Relaxed surfaces of TeSe (R-3)

Miller indices refer to the conventional cell with roughly a = 11.7 Å, c = 9.3 Å. A slab's termination, or an adsorbate's site, needn't be the most stable one. Unless it was free, the lattice is the bulk crystal's, which may come from another functional.

A (0001) slab (24 Se and 24 Te atoms), relaxed in r2SCAN+rVV10:
48
Lattice="11.6986 0 0 5.8493 10.1313 0 0 0 26.2704" pbc="T T F"
Se 2.161 0.411 7.039
Se 10.262 1.666 7.039
Se 5.125 8.054 7.039
Te 12.486 2.221 8.219
Te 7.379 8.339 8.219
Te 15.231 9.703 8.219
Te 5.083 1.179 8.481
Te 8.136 3.812 8.481
Te 4.329 5.14 8.481
Se 7.315 1.71 9.703
Se 3.673 2.942 9.703
Se 6.56 5.48 9.703
Se 10.954 4.65 10.255
Se 13.893 7.162 10.255
Se 10.248 8.451 10.255
Te 13.214 4.947 11.465
Te 9.376 6.346 11.465
Te 12.506 8.97 11.465
Te 2.307 0.412 11.659
Te 10.188 1.792 11.659
Te 5.052 7.927 11.659
Se 12.444 2.103 12.882
Se 7.298 8.434 12.882
Se 15.354 9.725 12.882
Se 5.104 1.274 13.388
Se 8.043 3.783 13.388
Se 4.401 5.074 13.388
Te 7.36 1.585 14.612
Te 3.542 2.965 14.612
Te 6.646 5.581 14.612
Te 10.891 4.538 14.806
Te 14.021 7.163 14.806
Te 10.183 8.561 14.806
Se 13.149 5.057 16.015
Se 9.504 6.347 16.015
Se 12.443 8.859 16.015
Se 2.176 0.435 16.567
Se 10.233 1.667 16.567
Se 5.138 8.029 16.567
Te 12.465 2.198 17.789
Te 7.369 8.368 17.789
Te 15.261 9.696 17.789
Te 5.062 1.156 18.052
Te 8.167 3.806 18.052
Te 4.319 5.17 18.052
Se 7.286 1.711 19.232
Se 3.688 2.966 19.232
Se 6.574 5.454 19.232

A (0001) slab (24 Se and 24 Te atoms), relaxed in r2SCAN+rVV10:
48
Lattice="11.6986 0 0 5.8493 10.1313 0 0 0 26.5602" pbc="T T F"
Te 2.248 0.4 7.065
Te 10.228 1.747 7.065
Te 5.071 7.984 7.065
Se 12.477 2.139 8.219
Se 7.312 8.388 8.219
Se 15.306 9.736 8.219
Se 5.149 1.273 8.815
Se 8.021 3.823 8.815
Se 4.377 5.035 8.815
Te 7.39 1.621 10.034
Te 3.558 2.921 10.034
Te 6.599 5.589 10.034
Te 10.892 4.554 10.203
Te 14.007 7.156 10.203
Te 10.196 8.553 10.203
Se 13.141 5.05 11.424
Se 9.502 6.357 11.424
Se 12.453 8.855 11.424
Se 2.189 0.409 11.962
Se 10.25 1.691 11.962
Se 5.109 8.031 11.962
Te 12.495 2.21 13.182
Te 7.366 8.337 13.182
Te 15.236 9.715 13.182
Te 5.053 1.167 13.378
Te 8.162 3.793 13.378
Te 4.333 5.172 13.378
Se 7.298 1.686 14.598
Se 3.66 2.968 14.598
Se 6.589 5.477 14.598
Se 10.944 4.653 15.137
Se 13.895 7.152 15.137
Se 10.256 8.458 15.137
Te 13.201 4.956 16.357
Te 9.39 6.352 16.357
Te 12.505 8.955 16.357
Te 2.291 0.456 16.527
Te 10.158 1.756 16.527
Te 5.099 7.919 16.527
Se 12.398 2.104 17.745
Se 7.321 8.473 17.745
Se 15.376 9.685 17.745
Se 5.071 1.238 18.341
Se 8.091 3.772 18.341
Se 4.386 5.121 18.341
Te 7.32 1.63 19.495
Te 3.601 2.977 19.495
Te 6.627 5.524 19.495

A (01-12) slab (18 Se and 18 Te atoms), relaxed in r2SCAN+rVV10:
36
Lattice="7.4416 0 0 0 11.6986 0 0 0 25.5165" pbc="T T F"
Te 2.396 7.344 7.084
Se 6.138 1.438 7.248
Te 1.264 3.571 7.652
Se 5.061 9.52 7.829
Se 3.322 5.12 7.911
Te 7.202 10.94 8.066
Te 6.312 6.657 8.797
Se 2.779 0.749 8.929
Se 1.037 8.04 9.125
Te 4.841 2.322 9.255
Se 7.331 4.403 9.657
Te 3.614 10.186 9.875
Te 0.788 1.511 11.397
Se 4.477 7.297 11.566
Te 6.975 9.395 11.962
Se 3.307 3.64 12.091
Te 5.459 5.039 12.44
Se 1.582 10.955 12.371
Te 4.59 0.811 13.077
Se 1.025 6.593 13.145
Se 6.742 2.21 13.426
Te 3.074 8.152 13.555
Se 5.571 10.251 13.95
Te 1.819 4.338 14.12
Te 6.435 7.362 15.641
Se 2.717 1.446 15.859
Te 5.208 3.528 16.261
Se 1.57 9.508 16.392
Se 7.27 5.101 16.588
Te 3.737 10.89 16.72
Te 2.847 6.608 17.451
Se 6.727 0.729 17.605
Se 4.987 8.028 17.687
Te 1.343 2.279 17.865
Se 3.911 4.411 18.268
Te 0.211 10.204 18.432

A (2-1-13) slab (24 Se and 24 Te atoms), relaxed in r2SCAN+rVV10:
48
Lattice="7.4416 0 0 -1.7537 18.0559 0 0 0 26.9276" pbc="T T F"
Se 0.585 8.403 7.182
Te 4.17 2.629 8.302
Se 6.842 4.952 8.504
Te 1.529 6.408 8.471
Se 4.57 8.025 8.831
Te -0.878 9.625 8.848
Se 5.077 0.631 9.597
Te 1.268 17.123 9.685
Se -1.289 14.887 9.829
Te 0.629 2.345 10.087
Se 2.788 3.748 10.127
Te 5.354 6.075 10.306
Te 2.484 9.358 11.154
Te -0.214 12.972 11.192
Se 5.07 11.542 11.339
Se 1.635 0.335 11.436
Te 4.843 16.251 11.533
Se 2.777 14.663 11.61
Se 6.231 3.647 12.605
Te 1.278 5.769 12.569
Se 3.323 7.392 12.581
Te 6.336 9.062 12.962
Se 1.046 10.489 12.978
Te 3.604 12.74 13.129
Te 0.757 16.009 13.799
Se 5.069 0.204 13.949
Te 7.22 1.632 13.966
Se 2.791 3.302 14.346
Se -0.117 7.046 14.322
Te 4.836 4.924 14.359
Se 1.584 14.087 15.318
Te -0.482 12.499 15.394
Se 4.48 10.358 15.491
Se -0.709 17.207 15.588
Te 4.575 15.778 15.736
Te 3.631 1.335 15.774
Te 0.76 4.619 16.622
Se 3.326 6.945 16.801
Te 5.486 8.349 16.841
Se 5.65 13.862 17.099
Te 3.093 11.626 17.243
Se 1.038 10.062 17.33
Te 6.993 1.068 18.08
Se 1.545 2.668 18.097
Se 6.714 5.742 18.423
Te 4.585 4.286 18.456
Te 1.945 8.064 18.626
Se 5.53 2.291 19.746

A (11-23) slab (24 Se and 24 Te atoms), relaxed in r2SCAN+rVV10:
48
Lattice="7.4416 0 0 1.7537 18.0559 0 0 0 26.2198" pbc="T T F"
Se 6.756 2.201 7.104
Se 7.83 5.875 7.389
Te 1.383 3.546 7.668
Te 2.974 7.872 8.295
Te 4.119 11.663 8.639
Se 4.457 4.8 8.857
Se 5.042 9.302 8.892
Te 5.273 2.365 9.188
Te 6.517 6.246 9.549
Se 6.827 13.576 9.864
Se 7.952 17.203 10.148
Te 8.035 10.574 10.168
Te 1.557 14.852 10.433
Se 1.613 8.177 10.452
Se 2.772 11.821 10.798
Te 1.314 1.176 11.063
Te 2.538 4.983 11.446
Se 4.535 16.185 11.606
Se 3.331 2.574 11.874
Te 5.371 13.764 11.995
Te 6.623 17.585 12.29
Se 5.073 6.87 12.63
Te 6.347 3.89 12.9
Se 6.198 10.552 13.025
Se 7.358 1.493 13.195
Te 7.21 8.155 13.32
Se 1.041 5.175 13.59
Te 1.245 12.517 13.93
Te 2.498 16.337 14.225
Se 2.783 9.472 14.346
Se 3.333 13.916 14.614
Te 3.576 7.063 14.773
Te 4.8 10.87 15.157
Se 3.342 0.224 15.421
Se 4.502 3.868 15.768
Te 6.312 15.249 15.787
Te 5.522 1.471 16.052
Se 7.358 12.898 16.071
Se 8.483 16.525 16.356
Te 7.039 5.8 16.671
Te 8.283 9.68 17.032
Se 1.073 2.743 17.328
Se 1.658 7.245 17.363
Te 1.995 0.382 17.581
Te 3.14 4.174 17.924
Te 4.731 8.499 18.552
Se 5.727 6.17 18.831
Se 6.8 9.845 19.116

A (3-1-24) slab (36 Se and 36 Te atoms), relaxed in r2SCAN+rVV10:
72
Lattice="7.4416 0 0 -3.5075 24.8954 0 0 0 29.5048" pbc="T T F"
Se -1.181 15.676 7.151
Te -0.236 13.834 8.649
Te 4.8 17.076 8.674
Se 5.081 12.385 8.846
Se 2.81 15.48 8.839
Te 2.418 10.044 8.91
Se -2.939 22.531 9.153
Se 3.324 8.211 10.43
Te 3.592 13.697 10.514
Se 1.03 11.367 10.587
Te 1.27 6.661 10.687
Te -1.127 9.963 10.707
Te -1.972 20.718 10.686
Te 3.067 23.97 10.659
Se 3.319 19.29 10.947
Se 1.056 22.4 10.857
Te 0.732 17.054 10.999
Se 6.15 4.47 11.075
Se -0.121 8.122 12.277
Te -0.208 2.714 12.633
Te 4.843 6.01 12.623
Se 1.561 15.25 12.632
Te 1.821 20.668 12.585
Se -0.718 18.358 12.691
Te -0.483 13.629 12.792
Te 4.574 16.947 12.798
Se 5.075 1.309 12.946
Se 2.775 4.439 12.879
Te -1.018 24.004 13.001
Se 4.463 11.53 13.069
Se -1.902 15.095 14.388
Te 3.614 2.697 14.594
Se 1.06 0.444 14.687
Te 5.456 9.692 14.654
Te 3.077 13.006 14.666
Se -0.169 22.225 14.655
Se 3.301 8.275 14.818
Te -2.223 20.608 14.839
Te 0.747 6.022 14.911
Se 1.022 11.389 14.85
Te 2.839 23.922 14.85
Se 2.756 18.519 15.117
Se 3.832 22.084 16.436
Te 1.871 9.61 16.503
Se 1.586 4.28 16.626
Se -0.714 7.41 16.559
Te 3.721 16.667 16.707
Te 1.336 19.985 16.712
Se 1.571 15.256 16.814
Te 6.959 2.708 16.882
Te 4.569 6.005 16.872
Te -0.968 12.946 16.92
Se -0.708 18.364 16.873
Se 4.481 0.596 17.228
Se 5.652 4.248 18.43
Te 0.121 16.561 18.506
Se -0.203 11.214 18.648
Se 4.976 14.324 18.558
Te 3.091 2.057 18.818
Te 5.228 9.644 18.846
Te 2.825 12.896 18.819
Te 1.981 23.651 18.798
Se -0.177 22.247 18.918
Te -2.738 19.917 18.99
Se 1.037 0.508 19.075
Se 3.792 11.083 20.352
Te -1.565 23.57 20.595
Se -1.957 18.134 20.666
Se 3.214 21.229 20.658
Te 3.495 16.538 20.83
Te 1.089 19.78 20.856
Se 2.035 17.938 22.354

A (10-11) slab (12 Se and 12 Te atoms), relaxed in r2SCAN+rVV10:
24
Lattice="7.4416 0 0 -1.7537 7.232 0 0 0 28.232" pbc="T T F"
Se -1.164 6.702 7.12
Te 6.599 1.272 8.17
Se 2.839 7.05 8.796
Te -0.198 5.382 9.092
Se 5.1 4.076 9.738
Te 2.508 1.944 10.42
Te 3.6 5.852 10.93
Se 1.064 3.676 11.675
Te 6.351 2.363 12.189
Se 3.341 0.682 12.503
Te -0.468 6.414 13.123
Se 4.488 4.503 13.994
Se -0.127 1.042 14.238
Te 3.076 6.362 15.109
Se 1.02 4.863 15.729
Te 5.451 3.182 16.043
Se 3.297 1.869 16.557
Te -0.993 6.925 17.302
Te 1.853 3.6 17.812
Se 6.703 1.468 18.494
Te 4.559 0.163 19.14
Se -0.232 5.727 19.436
Te 5.203 4.273 20.062
Se 3.771 6.075 21.112

A (3-2-12) slab (24 Se and 24 Te atoms), relaxed in r2SCAN+rVV10:
48
Lattice="9.2008 0 0 2.8369 13.5715 0 0 0 27.4169" pbc="T T F"
Te 1.482 2.771 7.267
Se 2.855 9.503 7.361
Se 0.869 0.476 8.182
Te 2.405 7.144 8.246
Te 7.648 0.807 8.961
Se 9.241 7.57 9.15
Se 1.802 3.988 9.468
Te 3.339 10.834 9.452
Se 4.371 1.02 10.197
Te 8.619 4.542 10.203
Te 5.867 7.846 10.16
Se 10.128 11.172 10.27
Se 8.133 2.128 11.116
Se 5.4 5.516 11.083
Te 6.868 12.187 11.052
Te 9.647 8.871 11.366
Te 3.024 5.827 12.091
Se 4.547 12.605 12.134
Te 5.08 2.333 12.258
Se 6.413 9.11 12.314
Te 10.503 12.854 13.106
Se 2.678 2.645 13.24
Se 9.095 6.03 13.218
Te 4.059 9.579 13.285
Te 8.669 3.614 14.132
Se 3.633 7.163 14.199
Se 10.05 10.548 14.176
Te 2.225 0.339 14.311
Se 6.315 4.083 15.102
Te 7.648 10.86 15.159
Se 8.181 0.588 15.283
Te 9.704 7.367 15.326
Te 3.08 4.322 16.051
Se 7.328 7.678 16.334
Se 4.595 11.065 16.3
Te 5.86 1.006 16.365
Se 2.6 2.021 17.147
Te 4.109 8.652 17.213
Se 8.357 12.173 17.22
Te 6.861 5.347 17.257
Se 10.926 9.206 17.948
Te 9.389 2.359 17.965
Se 3.487 5.623 18.267
Te 5.08 12.386 18.456
Te 10.323 6.049 19.171
Se 2.658 12.718 19.235
Se 9.872 3.691 20.056
Te 11.246 10.423 20.15

A (12-32) slab (24 Se and 24 Te atoms), relaxed in r2SCAN+rVV10:
48
Lattice="9.2008 0 0 -2.8369 13.5715 0 0 0 25.9387" pbc="T T F"
Te 6.793 8.856 7.167
Se 8.277 1.945 7.285
Te 5.941 2.873 7.273
Se 4.386 9.634 7.339
Te 5.027 12.983 7.283
Se 6.425 6.343 7.371
Se 5.382 2.636 9.75
Te 3.921 9.555 9.844
Se 4.382 12.78 9.767
Te 4.765 0.121 9.912
Te 2.286 3.745 9.939
Te 5.929 6.036 9.878
Se 3.519 6.974 9.95
Se 0.675 10.483 9.954
Te 0.249 7.941 10.134
Te -1.701 11.423 10.117
Se 1.732 1.233 10.214
Se -0.158 4.556 10.193
Se -0.204 7.796 12.65
Te -0.626 4.479 12.694
Se -2.066 11.203 12.653
Te 1.307 0.961 12.756
Se 8.119 1.926 12.825
Te 6.556 8.683 12.881
Se 5.299 5.427 13.114
Te 4.025 12.241 13.058
Te 4.843 2.874 13.245
Te 2.91 6.392 13.183
Se 3.446 9.722 13.285
Se 1.584 13.129 13.289
Se 4.375 2.797 15.746
Se 2.485 6.12 15.725
Te 3.081 9.501 15.822
Te 1.131 12.983 15.804
Se 0.698 0.379 15.988
Te 1.931 3.608 16
Te -0.547 7.232 16.026
Se 0.706 10.442 15.984
Te 7.489 1.318 16.061
Te 6.66 11.369 16.094
Se 8.036 4.717 16.188
Se 6.199 8.144 16.172
Se 6.993 1.01 18.568
Se 6.195 11.29 18.599
Te 7.477 4.48 18.666
Se 5.141 5.408 18.654
Te 5.555 7.941 18.655
Te 3.789 12.069 18.771
